Relaxed structures from a DFT study of these cases:
- tetrakis(ethylmethylamido)hafnium adsorbed on a full inhibitor layer of bis(dimethylamino)dimethylsilane (bound by SiMe2(NMe2)2 → SiC6H17N2* + ½ H2; 1.9 per nm²) on bare Ru(0001)
- the reaction Hf(NEtMe)4 → C12H31HfN4* + H* (by C-H scission; Hf(NEtMe)4 = tetrakis(ethylmethylamido)hafnium) at a full inhibitor layer of bis(dimethylamino)dimethylsilane (bound by SiMe2(NMe2)2 → SiC6H17N2* + ½ H2; 1.9 per nm²) on bare Ru(0001)
- the reaction Hf(NEtMe)4 → Hf(NEtMe)3* + NEtMe* (Hf(NEtMe)4 = tetrakis(ethylmethylamido)hafnium) at a full inhibitor layer of bis(dimethylamino)dimethylsilane (bound by SiMe2(NMe2)2 → SiC6H17N2* + ½ H2; 1.9 per nm²) on bare Ru(0001)
- the reaction [C6H17N2Si]* + Hf(NEtMe)4 → NEtMe* + [C6H17N2Si]Hf(NEtMe)3* (Hf(NEtMe)4 = tetrakis(ethylmethylamido)hafnium) at a full inhibitor layer of bis(dimethylamino)dimethylsilane (bound by SiMe2(NMe2)2 → SiC6H17N2* + ½ H2; 1.9 per nm²) on bare Ru(0001)
- tetrakis(ethylmethylamido)hafnium adsorbed on a full inhibitor layer of bis(dimethylamino)dimethylsilane (bound by SiMe2(NMe2)2 → SiC6H17N2* + ½ H2; 1.9 per nm²), less one molecule per cell, on bare Ru(0001)
- the reaction Hf(NEtMe)4 → C12H31HfN4* + H* (by C-H scission; Hf(NEtMe)4 = tetrakis(ethylmethylamido)hafnium) at a full inhibitor layer of bis(dimethylamino)dimethylsilane (bound by SiMe2(NMe2)2 → SiC6H17N2* + ½ H2; 1.9 per nm²), less one molecule per cell, on bare Ru(0001)
- the reaction Hf(NEtMe)4 → Hf(NEtMe)3* + NEtMe* (Hf(NEtMe)4 = tetrakis(ethylmethylamido)hafnium) at a full inhibitor layer of bis(dimethylamino)dimethylsilane (bound by SiMe2(NMe2)2 → SiC6H17N2* + ½ H2; 1.9 per nm²), less one molecule per cell, on bare Ru(0001)
- the reaction [C6H17N2Si]* + Hf(NEtMe)4 → NEtMe* + [C6H17N2Si]Hf(NEtMe)3* (Hf(NEtMe)4 = tetrakis(ethylmethylamido)hafnium) at a full inhibitor layer of bis(dimethylamino)dimethylsilane (bound by SiMe2(NMe2)2 → SiC6H17N2* + ½ H2; 1.9 per nm²), less one molecule per cell, on bare Ru(0001)

They can include metastable forms and reference structures, such as a clean host or a free molecule. Learned potentials proposed many of the starting structures, and made any amorphous part.

A slab (C12H34N4Ru100Si2), relaxed in r2SCAN+rVV10 with the first 50 atoms held:
152
Lattice="13.485 0 0 -6.7425 11.6784 0 0 0 25" pbc="T T F"
Ru 0 1.557 6
Ru 2.697 1.557 6
Ru 5.394 1.557 6
Ru 8.091 1.557 6
Ru 10.788 1.557 6
Ru -1.349 3.893 6
Ru 1.348 3.893 6
Ru 4.045 3.893 6
Ru 6.742 3.893 6
Ru 9.439 3.893 6
Ru -2.697 6.229 6
Ru 0 6.229 6
Ru 2.697 6.229 6
Ru 5.394 6.229 6
Ru 8.091 6.229 6
Ru -4.046 8.564 6
Ru -1.349 8.564 6
Ru 1.348 8.564 6
Ru 4.045 8.564 6
Ru 6.742 8.564 6
Ru -5.394 10.9 6
Ru -2.697 10.9 6
Ru 0 10.9 6
Ru 2.697 10.9 6
Ru 5.394 10.9 6
Ru 1.348 0.779 8.126
Ru 4.045 0.779 8.126
Ru 6.742 0.779 8.126
Ru 9.439 0.779 8.126
Ru 12.136 0.779 8.126
Ru 0 3.114 8.126
Ru 2.697 3.114 8.126
Ru 5.394 3.114 8.126
Ru 8.091 3.114 8.126
Ru 10.788 3.114 8.126
Ru -1.349 5.45 8.126
Ru 1.348 5.45 8.126
Ru 4.045 5.45 8.126
Ru 6.742 5.45 8.126
Ru 9.439 5.45 8.126
Ru -2.697 7.786 8.126
Ru 0 7.786 8.126
Ru 2.697 7.786 8.126
Ru 5.394 7.786 8.126
Ru 8.091 7.786 8.126
Ru -4.046 10.121 8.126
Ru -1.349 10.121 8.126
Ru 1.348 10.121 8.126
Ru 4.045 10.121 8.126
Ru 6.742 10.121 8.126
Ru 2.69 1.556 10.249
Ru 8.086 1.557 10.238
Ru 9.445 3.893 10.249
Ru -4.043 8.566 10.25
Ru -1.348 8.569 10.239
Ru 1.346 8.565 10.249
Ru 6.746 8.568 10.247
Ru -5.395 10.904 10.24
Ru 2.694 10.899 10.245
Ru 5.394 10.904 10.247
Ru -0.01 1.562 10.273
Ru 5.394 1.559 10.251
Ru 10.801 1.559 10.252
Ru -1.341 3.885 10.254
Ru 1.344 3.887 10.259
Ru 4.057 3.89 10.259
Ru 6.731 3.9 10.275
Ru -2.697 6.229 10.257
Ru -0.003 6.231 10.254
Ru 2.702 6.224 10.255
Ru 5.399 6.22 10.25
Ru 8.088 6.228 10.257
Ru 4.042 8.567 10.254
Ru -2.694 10.902 10.252
Ru -0.003 10.898 10.251
Ru 4.032 0.749 12.292
Ru 6.757 0.739 12.289
Ru 1.388 0.768 12.288
Ru 9.401 0.755 12.267
Ru 2.681 3.092 12.276
Ru 8.101 3.113 12.27
Ru 10.741 3.114 12.339
Ru -1.361 5.485 12.293
Ru 1.342 5.483 12.279
Ru 4.015 5.463 12.34
Ru 9.449 5.478 12.287
Ru -2.693 7.795 12.304
Ru -0.001 7.792 12.298
Ru 2.662 7.803 12.296
Ru 5.385 7.823 12.274
Ru 8.133 7.822 12.283
Ru -4.046 10.128 12.301
Ru -1.351 10.117 12.304
Ru 1.345 10.12 12.305
Ru 4.027 10.089 12.286
Ru 6.76 10.098 12.281
Ru 12.129 0.73 12.378
Ru 0.013 3.129 12.411
Ru 5.401 3.084 12.38
Ru 6.767 5.49 12.382
C 10.406 3.009 14.462
C 3.814 5.526 14.483
H 5.573 7.541 14.549
N 12.088 0.564 14.642
N 5.467 3.029 14.648
H -1.381 5.055 14.579
H 9.533 2.413 14.747
H 7.555 2.682 14.701
N -0.181 3.287 14.728
N 6.73 5.737 14.659
H 7.334 7.761 14.703
H 4.19 10.469 14.699
H 0.707 0.249 14.758
H 9.974 0.272 14.812
H 4.336 1.255 14.809
H 3.386 2.739 14.758
H 2.91 5.011 14.814
H 0.357 5.33 14.816
H 3.712 6.557 14.84
H 6.466 10.473 14.813
H 6.558 1.245 14.876
H 10.265 4.009 14.88
H 8.804 6.003 14.882
C 6.483 7.15 15.027
H 1.434 1.978 15.128
H 8.255 4.346 15.139
C -0.484 4.69 15.1
C 4.167 11.483 15.127
C 4.291 2.295 15.159
C 6.643 2.302 15.157
Si 11.897 2.27 15.178
Si 5.313 4.754 15.168
C 6.523 11.516 15.157
H 1.784 3.696 15.291
C 8.005 5.384 15.312
C 1.037 2.927 15.474
H 6.372 7.263 16.115
H -0.65 4.795 16.182
H 4.185 11.391 16.221
H 4.26 2.294 16.258
H 6.719 2.369 16.252
H 6.548 11.518 16.255
H 7.957 5.572 16.393
H 0.852 2.888 16.556
C 11.836 2.21 17.064
C 5.349 4.727 17.054
H 10.864 1.821 17.374
H 4.435 4.27 17.439
H 5.367 5.749 17.44
H -0.881 1.594 17.536
H -1.567 3.215 17.485
H 6.197 4.197 17.494

A slab (C12H34N4Ru100Si2), relaxed in r2SCAN+rVV10 with the first 50 atoms held:
152
Lattice="13.485 0 0 -6.7425 11.6784 0 0 0 25" pbc="T T F"
Ru 0 1.557 6
Ru 2.697 1.557 6
Ru 5.394 1.557 6
Ru 8.091 1.557 6
Ru 10.788 1.557 6
Ru -1.349 3.893 6
Ru 1.348 3.893 6
Ru 4.045 3.893 6
Ru 6.742 3.893 6
Ru 9.439 3.893 6
Ru -2.697 6.229 6
Ru 0 6.229 6
Ru 2.697 6.229 6
Ru 5.394 6.229 6
Ru 8.091 6.229 6
Ru -4.046 8.564 6
Ru -1.349 8.564 6
Ru 1.348 8.564 6
Ru 4.045 8.564 6
Ru 6.742 8.564 6
Ru -5.394 10.9 6
Ru -2.697 10.9 6
Ru 0 10.9 6
Ru 2.697 10.9 6
Ru 5.394 10.9 6
Ru 1.348 0.779 8.126
Ru 4.045 0.779 8.126
Ru 6.742 0.779 8.126
Ru 9.439 0.779 8.126
Ru 12.136 0.779 8.126
Ru 0 3.114 8.126
Ru 2.697 3.114 8.126
Ru 5.394 3.114 8.126
Ru 8.091 3.114 8.126
Ru 10.788 3.114 8.126
Ru -1.349 5.45 8.126
Ru 1.348 5.45 8.126
Ru 4.045 5.45 8.126
Ru 6.742 5.45 8.126
Ru 9.439 5.45 8.126
Ru -2.697 7.786 8.126
Ru 0 7.786 8.126
Ru 2.697 7.786 8.126
Ru 5.394 7.786 8.126
Ru 8.091 7.786 8.126
Ru -4.046 10.121 8.126
Ru -1.349 10.121 8.126
Ru 1.348 10.121 8.126
Ru 4.045 10.121 8.126
Ru 6.742 10.121 8.126
Ru 2.691 1.557 10.249
Ru 8.087 1.556 10.238
Ru -4.043 8.566 10.249
Ru -1.348 8.569 10.24
Ru 1.347 8.564 10.249
Ru 6.746 8.569 10.247
Ru -5.394 10.904 10.241
Ru 2.695 10.899 10.244
Ru 5.394 10.904 10.247
Ru -0.01 1.56 10.272
Ru 5.394 1.561 10.251
Ru 10.801 1.559 10.252
Ru -1.343 3.884 10.255
Ru 1.343 3.887 10.255
Ru 4.056 3.89 10.261
Ru 6.729 3.901 10.274
Ru 9.445 3.892 10.251
Ru -2.697 6.229 10.257
Ru -0.004 6.231 10.254
Ru 2.702 6.224 10.255
Ru 5.399 6.22 10.252
Ru 8.089 6.228 10.258
Ru 4.042 8.567 10.254
Ru -2.694 10.902 10.252
Ru -0.004 10.898 10.251
Ru 6.756 0.734 12.285
Ru 1.39 0.765 12.287
Ru 4.032 0.753 12.294
Ru 9.401 0.756 12.267
Ru 2.686 3.089 12.277
Ru 8.102 3.114 12.269
Ru 10.743 3.117 12.349
Ru -1.362 5.487 12.291
Ru 1.342 5.483 12.277
Ru 4.014 5.459 12.343
Ru 9.45 5.478 12.288
Ru -2.691 7.793 12.304
Ru -0.001 7.793 12.299
Ru 2.663 7.804 12.296
Ru 5.385 7.822 12.276
Ru 8.136 7.824 12.283
Ru -4.047 10.128 12.302
Ru -1.35 10.118 12.304
Ru 1.344 10.119 12.305
Ru 4.026 10.089 12.285
Ru 6.76 10.101 12.283
Ru 12.128 0.732 12.379
Ru 0.014 3.127 12.399
Ru 5.398 3.083 12.382
Ru 6.769 5.492 12.385
C 10.454 3.061 14.486
C 3.815 5.495 14.487
H 5.504 7.527 14.503
N 12.064 0.573 14.644
H 7.641 2.837 14.568
H -1.274 5.077 14.604
N 5.537 3.031 14.651
N -0.128 3.27 14.697
N 6.722 5.765 14.667
H 7.255 7.809 14.695
H 4.097 10.525 14.696
H 0.665 0.168 14.804
H 9.936 0.364 14.772
H 4.524 1.192 14.842
H 6.763 1.329 14.827
H 9.571 2.496 14.797
H 2.926 4.958 14.823
H 0.476 5.296 14.786
H 6.363 10.436 14.814
H 3.489 2.616 14.934
H 10.347 4.074 14.885
H 8.779 6.125 14.915
H 3.689 6.52 14.854
C 6.418 7.174 15.006
H 1.427 1.879 15.072
C 6.789 2.395 15.088
H 1.887 3.573 15.09
C -0.374 4.678 15.092
C 4.105 11.543 15.113
C 4.45 2.214 15.233
Si 11.938 2.287 15.18
H 8.305 4.451 15.205
Si 5.327 4.75 15.172
C 6.456 11.47 15.175
C 8.004 5.48 15.347
C 1.11 2.871 15.382
H 6.272 7.301 16.089
H 6.939 2.487 16.174
H -0.499 4.774 16.18
H 4.095 11.465 16.209
H 4.523 2.178 16.329
H 6.454 11.456 16.274
H 7.928 5.69 16.422
H 1.001 2.912 16.475
C 11.941 2.23 17.067
C 5.352 4.715 17.058
H 11.006 1.787 17.419
H 4.432 4.259 17.432
H -0.724 1.663 17.511
H -1.506 3.241 17.48
H 6.193 4.177 17.5
H 5.372 5.735 17.451

A slab (C24H66HfN8Ru100Si2), relaxed in r2SCAN+rVV10 with the first 50 atoms held:
201
Lattice="13.485 0 0 -6.7425 11.6784 0 0 0 30" pbc="T T F"
Ru 0 1.557 6
Ru 2.697 1.557 6
Ru 5.394 1.557 6
Ru 8.091 1.557 6
Ru 10.788 1.557 6
Ru -1.349 3.893 6
Ru 1.348 3.893 6
Ru 4.045 3.893 6
Ru 6.742 3.893 6
Ru 9.439 3.893 6
Ru -2.697 6.229 6
Ru 0 6.229 6
Ru 2.697 6.229 6
Ru 5.394 6.229 6
Ru 8.091 6.229 6
Ru -4.046 8.564 6
Ru -1.349 8.564 6
Ru 1.348 8.564 6
Ru 4.045 8.564 6
Ru 6.742 8.564 6
Ru -5.394 10.9 6
Ru -2.697 10.9 6
Ru 0 10.9 6
Ru 2.697 10.9 6
Ru 5.394 10.9 6
Ru 1.348 0.779 8.126
Ru 4.045 0.779 8.126
Ru 6.742 0.779 8.126
Ru 9.439 0.779 8.126
Ru 12.136 0.779 8.126
Ru 0 3.114 8.126
Ru 2.697 3.114 8.126
Ru 5.394 3.114 8.126
Ru 8.091 3.114 8.126
Ru 10.788 3.114 8.126
Ru -1.349 5.45 8.126
Ru 1.348 5.45 8.126
Ru 4.045 5.45 8.126
Ru 6.742 5.45 8.126
Ru 9.439 5.45 8.126
Ru -2.697 7.786 8.126
Ru 0 7.786 8.126
Ru 2.697 7.786 8.126
Ru 5.394 7.786 8.126
Ru 8.091 7.786 8.126
Ru -4.046 10.121 8.126
Ru -1.349 10.121 8.126
Ru 1.348 10.121 8.126
Ru 4.045 10.121 8.126
Ru 6.742 10.121 8.126
Ru 2.69 1.561 10.248
Ru 5.393 1.557 10.247
Ru 8.082 1.559 10.231
Ru 10.801 1.565 10.248
Ru -2.699 6.229 10.249
Ru 5.403 6.223 10.241
Ru 1.344 8.547 10.231
Ru 6.744 8.568 10.246
Ru -5.4 10.903 10.25
Ru -0.018 10.898 10.237
Ru 2.703 10.894 10.235
Ru 5.394 10.906 10.247
Ru -0.016 1.552 10.275
Ru -1.341 3.881 10.267
Ru 1.344 3.882 10.258
Ru 4.059 3.889 10.256
Ru 6.736 3.905 10.262
Ru 9.444 3.893 10.251
Ru -0.012 6.238 10.265
Ru 2.702 6.237 10.254
Ru 8.09 6.23 10.258
Ru -4.038 8.567 10.261
Ru -1.351 8.56 10.253
Ru 4.042 8.558 10.251
Ru -2.689 10.896 10.25
Ru 1.364 0.744 12.284
Ru 6.723 0.738 12.266
Ru 4.045 0.753 12.288
Ru 9.411 0.775 12.26
Ru 2.714 3.086 12.273
Ru 8.099 3.12 12.261
Ru 10.767 3.158 12.336
Ru 1.331 5.431 12.262
Ru 4.028 5.417 12.309
Ru -1.343 5.486 12.292
Ru 9.443 5.477 12.285
Ru -2.682 7.787 12.341
Ru 5.373 7.813 12.283
Ru 8.139 7.826 12.286
Ru -4.044 10.108 12.309
Ru 4.059 10.087 12.261
Ru 6.748 10.103 12.288
Ru 1.331 10.153 12.263
Ru 12.091 0.725 12.386
Ru 0.025 3.095 12.398
Ru 5.421 3.073 12.363
Ru 6.761 5.499 12.371
Ru 0.025 7.791 12.424
Ru 2.635 7.822 12.359
Ru -1.393 10.128 12.367
N 1.374 8.021 14.085
H 1.046 10.191 14.161
H 9.552 1.205 14.252
H 7.844 3.266 14.389
C 3.802 5.073 14.397
H 5.055 7.3 14.367
H 3.143 11.107 14.448
C 10.659 3.455 14.468
H 0.918 0.95 14.552
N 5.777 3.002 14.634
H 3.092 4.267 14.625
N 6.609 5.846 14.644
H 1.536 6.05 14.617
H 6.722 7.955 14.578
N 11.575 0.655 14.681
H 7.325 1.581 14.682
N 0.024 2.838 14.705
H -2.566 4.486 14.719
C 10.126 0.431 14.81
H 3.405 5.984 14.817
C 1.301 9.288 14.773
H -5.23 10.769 14.836
H -3.554 11.19 14.765
H 5.089 1.035 14.915
H 2.027 2.277 14.885
H 9.681 3.267 14.914
C 6.018 7.179 14.902
H 3.839 2.275 15.011
C 7.15 2.624 14.958
H -0.281 4.897 14.973
H 8.484 6.701 15.026
H 5.251 10.298 14.975
C 1.041 1.879 15.12
H -2.742 6.613 15.088
C 1.331 6.99 15.121
Si 11.875 2.335 15.198
H 1.368 4.335 15.242
Si 5.377 4.655 15.155
H 8.476 4.947 15.152
C 4.864 2.04 15.282
H 2.219 9.521 15.325
C 0.32 4.098 15.399
C 7.898 5.842 15.366
Hf -2.155 9.36 15.361
H 0.31 6.945 15.516
H 0.477 9.253 15.507
C -4.337 10.843 15.474
C 5.46 11.254 15.47
H 6.535 11.373 15.529
H 0.42 11.378 15.703
H 9.783 0.51 15.854
H 7.382 2.755 16.028
H 5.809 7.333 15.972
H 3.265 7.589 15.951
H -1.609 5.679 16.051
C -2.32 6.506 16.098
N -4.015 9.583 16.089
H 0.991 1.665 16.198
H -4.462 11.637 16.227
C 2.299 7.205 16.29
H 4.969 2.054 16.374
H 7.741 5.928 16.449
H 0.151 4.022 16.482
N -1.684 7.74 16.502
H 7.548 8.849 16.459
H 5.051 11.23 16.49
N -1.314 10.73 16.681
C -0.023 11.406 16.7
H -3.125 6.184 16.777
H 2.477 6.26 16.808
H 6.554 0.791 16.922
C 5.363 4.654 17.041
H 1.896 7.909 17.021
C -5.065 9.223 17.017
C 11.812 2.292 17.087
H 10.908 1.764 17.405
H 4.476 4.122 17.397
H 5.293 5.674 17.427
H -1.748 3.305 17.49
H 6.236 4.187 17.505
H 1.262 9.856 17.55
H -5.418 10.146 17.51
H -0.827 1.799 17.571
H 0.327 6.137 17.605
H 9.16 7.298 17.683
C 0.98 10.892 17.734
H 1.891 11.497 17.704
C -1.166 7.709 17.867
H -3.066 10.758 17.857
C -2.025 11.062 17.914
H -0.476 8.547 17.978
H 4.756 0.467 18.106
C -4.676 8.239 18.098
H -1.175 5.581 18.349
C -0.474 6.415 18.289
H -1.98 7.885 18.587
H 7.944 8.029 18.733
H -3.886 8.647 18.729
H 0.58 10.96 18.747
H -1.592 10.569 18.795
H -0.037 6.548 19.281

A slab (C24H66HfN8Ru100Si2), relaxed in r2SCAN+rVV10 with the first 50 atoms held:
201
Lattice="13.485 0 0 -6.7425 11.6784 0 0 0 30" pbc="T T F"
Ru 0 1.557 6
Ru 2.697 1.557 6
Ru 5.394 1.557 6
Ru 8.091 1.557 6
Ru 10.788 1.557 6
Ru -1.349 3.893 6
Ru 1.348 3.893 6
Ru 4.045 3.893 6
Ru 6.742 3.893 6
Ru 9.439 3.893 6
Ru -2.697 6.229 6
Ru 0 6.229 6
Ru 2.697 6.229 6
Ru 5.394 6.229 6
Ru 8.091 6.229 6
Ru -4.046 8.564 6
Ru -1.349 8.564 6
Ru 1.348 8.564 6
Ru 4.045 8.564 6
Ru 6.742 8.564 6
Ru -5.394 10.9 6
Ru -2.697 10.9 6
Ru 0 10.9 6
Ru 2.697 10.9 6
Ru 5.394 10.9 6
Ru 1.348 0.779 8.126
Ru 4.045 0.779 8.126
Ru 6.742 0.779 8.126
Ru 9.439 0.779 8.126
Ru 12.136 0.779 8.126
Ru 0 3.114 8.126
Ru 2.697 3.114 8.126
Ru 5.394 3.114 8.126
Ru 8.091 3.114 8.126
Ru 10.788 3.114 8.126
Ru -1.349 5.45 8.126
Ru 1.348 5.45 8.126
Ru 4.045 5.45 8.126
Ru 6.742 5.45 8.126
Ru 9.439 5.45 8.126
Ru -2.697 7.786 8.126
Ru 0 7.786 8.126
Ru 2.697 7.786 8.126
Ru 5.394 7.786 8.126
Ru 8.091 7.786 8.126
Ru -4.046 10.121 8.126
Ru -1.349 10.121 8.126
Ru 1.348 10.121 8.126
Ru 4.045 10.121 8.126
Ru 6.742 10.121 8.126
Ru 5.391 1.552 10.245
Ru 8.083 1.559 10.229
Ru 10.803 1.564 10.246
Ru 9.445 3.892 10.25
Ru -2.7 6.227 10.248
Ru 2.703 6.237 10.247
Ru 5.406 6.226 10.233
Ru 1.344 8.547 10.227
Ru -1.353 8.563 10.249
Ru -0.016 10.896 10.233
Ru 2.706 10.892 10.235
Ru 5.395 10.906 10.248
Ru -0.013 1.554 10.279
Ru 2.691 1.563 10.259
Ru -1.339 3.88 10.269
Ru 1.342 3.881 10.266
Ru 4.062 3.892 10.253
Ru 6.738 3.904 10.261
Ru -0.015 6.24 10.264
Ru 8.088 6.228 10.259
Ru -4.041 8.566 10.258
Ru 4.043 8.56 10.25
Ru 6.744 8.569 10.25
Ru -5.397 10.903 10.257
Ru -2.691 10.896 10.25
Ru 1.363 0.741 12.291
Ru 4.043 0.746 12.294
Ru 6.727 0.732 12.264
Ru 9.412 0.771 12.259
Ru 2.735 3.108 12.295
Ru 8.1 3.119 12.26
Ru 10.769 3.16 12.332
Ru 1.322 5.443 12.257
Ru 4.027 5.417 12.292
Ru -1.346 5.485 12.291
Ru 9.437 5.475 12.285
Ru -2.685 7.783 12.328
Ru 5.375 7.81 12.288
Ru 8.139 7.822 12.287
Ru -4.044 10.105 12.317
Ru 4.058 10.09 12.26
Ru 6.758 10.108 12.292
Ru 1.331 10.151 12.26
Ru 12.09 0.727 12.387
Ru 0.019 3.101 12.405
Ru 5.433 3.056 12.355
Ru 6.746 5.491 12.369
Ru 0.025 7.806 12.418
Ru 2.635 7.81 12.352
Ru -1.389 10.13 12.373
N 1.386 7.996 14.077
H 9.553 1.251 14.232
H 1.166 10.165 14.191
C 3.678 4.819 14.3
H 7.836 3.334 14.359
H 3.156 3.842 14.407
H 4.858 7.176 14.369
H 3.111 11.146 14.436
H 0.866 0.937 14.537
C 10.661 3.477 14.46
H 1.383 6.006 14.539
H 6.501 7.92 14.452
N 5.788 2.962 14.633
N 6.484 5.813 14.637
N 11.561 0.666 14.673
H 7.404 1.627 14.683
N 0.021 2.838 14.729
H -2.539 4.503 14.702
C 10.108 0.467 14.794
H 3.057 5.548 14.798
C 1.391 9.249 14.791
H 5.245 0.958 14.924
H 2.01 2.221 14.932
C 7.182 2.664 14.945
H 9.679 3.319 14.909
C 5.85 7.131 14.859
H 3.906 2.096 15.048
H -2.708 6.609 14.965
H 8.36 6.676 14.977
H 5.159 10.299 14.987
H -5.19 10.925 14.986
H -3.562 11.537 15.017
C 1.008 1.845 15.132
Si 5.275 4.586 15.123
H -0.285 4.881 15.089
C 1.262 6.942 15.08
Si 11.862 2.346 15.199
H 8.337 4.941 15.237
C 4.952 1.942 15.296
H 1.378 4.313 15.293
H 2.341 9.431 15.31
Hf -1.979 9.479 15.268
C 7.763 5.851 15.375
C 0.333 4.072 15.463
H 0.237 6.955 15.464
C 5.421 11.252 15.463
H 6.502 11.322 15.488
H 0.596 9.243 15.556
C -4.303 11.001 15.63
H 0.66 11.409 15.707
H 9.76 0.556 15.835
H 3.246 7.269 15.935
H 5.703 7.345 15.93
H 7.42 2.823 16.01
C -2.362 6.568 16.007
H 7.797 8.75 15.975
N -3.838 9.692 15.984
H -1.695 5.703 16.106
H 0.93 1.601 16.201
C 2.23 7.037 16.26
H 5.078 1.964 16.385
H 7.593 6.019 16.448
N -1.67 7.785 16.362
H 0.188 3.953 16.546
H 5.038 11.258 16.493
H -4.516 11.625 16.509
H -3.233 6.356 16.643
C -4.843 8.91 16.663
N -1.091 10.763 16.654
C 0.204 11.425 16.699
H 2.251 6.087 16.801
H 6.793 0.81 16.938
H -4.422 7.931 16.888
C 5.207 4.631 17.005
H 1.917 7.802 16.971
C 11.776 2.298 17.087
H 10.868 1.77 17.395
H 4.354 4.049 17.363
H 5.068 5.653 17.368
H -1.787 3.309 17.493
H 6.105 4.233 17.486
H -0.868 1.802 17.578
H 1.434 9.831 17.552
H -0.368 6.792 17.671
C -1.041 7.669 17.669
C 1.188 10.878 17.736
H 2.12 11.45 17.712
H -0.417 8.549 17.831
H -5.916 10.46 17.777
H -2.835 10.749 17.835
C -1.795 11.053 17.901
C -5.396 9.516 17.954
H 4.987 0.452 18.132
H 7.367 8.825 18.397
H -4.61 9.694 18.69
H 0.788 10.958 18.748
H -2.604 6.611 18.771
C -2.018 7.529 18.835
H -1.357 10.531 18.764
H -2.709 8.374 18.855
H -1.474 7.507 19.782

A slab (C12H34N4Ru100Si2), relaxed in r2SCAN+rVV10 with the first 50 atoms held:
152
Lattice="13.485 0 0 -6.7425 11.6784 0 0 0 25" pbc="T T F"
Ru 0 1.557 6
Ru 2.697 1.557 6
Ru 5.394 1.557 6
Ru 8.091 1.557 6
Ru 10.788 1.557 6
Ru -1.349 3.893 6
Ru 1.348 3.893 6
Ru 4.045 3.893 6
Ru 6.742 3.893 6
Ru 9.439 3.893 6
Ru -2.697 6.229 6
Ru 0 6.229 6
Ru 2.697 6.229 6
Ru 5.394 6.229 6
Ru 8.091 6.229 6
Ru -4.046 8.564 6
Ru -1.349 8.564 6
Ru 1.348 8.564 6
Ru 4.045 8.564 6
Ru 6.742 8.564 6
Ru -5.394 10.9 6
Ru -2.697 10.9 6
Ru 0 10.9 6
Ru 2.697 10.9 6
Ru 5.394 10.9 6
Ru 1.348 0.779 8.126
Ru 4.045 0.779 8.126
Ru 6.742 0.779 8.126
Ru 9.439 0.779 8.126
Ru 12.136 0.779 8.126
Ru 0 3.114 8.126
Ru 2.697 3.114 8.126
Ru 5.394 3.114 8.126
Ru 8.091 3.114 8.126
Ru 10.788 3.114 8.126
Ru -1.349 5.45 8.126
Ru 1.348 5.45 8.126
Ru 4.045 5.45 8.126
Ru 6.742 5.45 8.126
Ru 9.439 5.45 8.126
Ru -2.697 7.786 8.126
Ru 0 7.786 8.126
Ru 2.697 7.786 8.126
Ru 5.394 7.786 8.126
Ru 8.091 7.786 8.126
Ru -4.046 10.121 8.126
Ru -1.349 10.121 8.126
Ru 1.348 10.121 8.126
Ru 4.045 10.121 8.126
Ru 6.742 10.121 8.126
Ru 2.692 1.557 10.249
Ru 8.087 1.556 10.238
Ru -4.043 8.566 10.249
Ru -1.349 8.569 10.241
Ru 1.347 8.564 10.249
Ru 6.746 8.569 10.247
Ru -5.395 10.904 10.241
Ru 2.695 10.899 10.244
Ru 5.393 10.904 10.247
Ru -0.01 1.561 10.272
Ru 5.394 1.56 10.251
Ru 10.801 1.56 10.253
Ru -1.343 3.884 10.255
Ru 1.343 3.887 10.255
Ru 4.056 3.891 10.261
Ru 6.729 3.901 10.274
Ru 9.445 3.892 10.252
Ru -2.697 6.229 10.256
Ru -0.004 6.231 10.254
Ru 2.701 6.224 10.255
Ru 5.399 6.22 10.251
Ru 8.088 6.228 10.259
Ru 4.042 8.567 10.254
Ru -2.694 10.902 10.252
Ru -0.004 10.898 10.251
Ru 6.755 0.734 12.285
Ru 1.388 0.764 12.287
Ru 4.032 0.752 12.295
Ru 9.401 0.756 12.267
Ru 2.686 3.089 12.276
Ru 8.101 3.113 12.269
Ru 10.743 3.118 12.348
Ru -1.362 5.488 12.29
Ru 1.341 5.483 12.277
Ru 4.014 5.458 12.342
Ru 9.45 5.478 12.289
Ru -2.691 7.792 12.304
Ru -0.001 7.793 12.299
Ru 2.663 7.804 12.295
Ru 5.384 7.822 12.277
Ru 8.135 7.824 12.283
Ru -4.047 10.128 12.303
Ru -1.351 10.118 12.304
Ru 1.343 10.119 12.305
Ru 4.026 10.088 12.284
Ru 6.76 10.102 12.283
Ru 12.127 0.732 12.38
Ru 0.014 3.127 12.4
Ru 5.397 3.083 12.381
Ru 6.768 5.492 12.385
C 10.456 3.072 14.485
C 3.809 5.483 14.484
H 5.49 7.524 14.497
N 12.052 0.575 14.646
H 7.644 2.845 14.567
H -1.257 5.073 14.631
N 5.54 3.029 14.65
N -0.122 3.26 14.702
N 6.716 5.767 14.668
H 7.241 7.813 14.694
H 4.076 10.533 14.698
H 0.651 0.153 14.818
H 9.922 0.377 14.759
H 4.533 1.187 14.838
H 6.772 1.332 14.822
H 9.571 2.512 14.797
H 2.925 4.933 14.81
H 0.494 5.282 14.792
H 6.336 10.43 14.827
H 3.494 2.608 14.937
H 10.353 4.086 14.88
H 8.771 6.134 14.92
H 3.669 6.504 14.858
H 1.438 1.866 15.04
C 6.404 7.175 15.003
C 6.794 2.397 15.086
H 1.887 3.562 15.138
C -0.355 4.667 15.107
C 4.086 11.554 15.109
C 4.457 2.208 15.233
Si 11.934 2.289 15.182
H 8.301 4.459 15.21
Si 5.323 4.747 15.171
C 6.437 11.465 15.185
C 1.111 2.843 15.388
C 7.997 5.487 15.35
H 6.254 7.305 16.085
H 6.945 2.488 16.172
H -0.463 4.759 16.197
H 4.067 11.48 16.205
H 4.532 2.168 16.329
H 6.428 11.455 16.284
H 7.918 5.698 16.425
H 0.988 2.838 16.479
C 11.924 2.234 17.069
C 5.345 4.71 17.057
H 10.979 1.808 17.413
H 4.427 4.249 17.427
H -0.755 1.653 17.522
H -1.509 3.245 17.481
H 6.188 4.176 17.5
H 5.359 5.729 17.451
